Relaxed crystal structures

KSc8Co6Te2 (P4/mmm), relaxed in r2SCAN:
{"group": "P4/mmm", "cell": {"a": 4.48, "c": 17.311}, "sites": [["K", "1b", 0, 0, 0.5], ["Sc", "4i", 0, 0.5, 0.0898], ["Sc", "4i", 0, 0.5, 0.2685], ["Co", "1a", 0, 0, 0], ["Co", "1c", 0.5, 0.5, 0], ["Co", "2g", 0, 0, 0.1854], ["Co", "2h", 0.5, 0.5, 0.1822], ["Te", "2h", 0.5, 0.5, 0.3851]]}
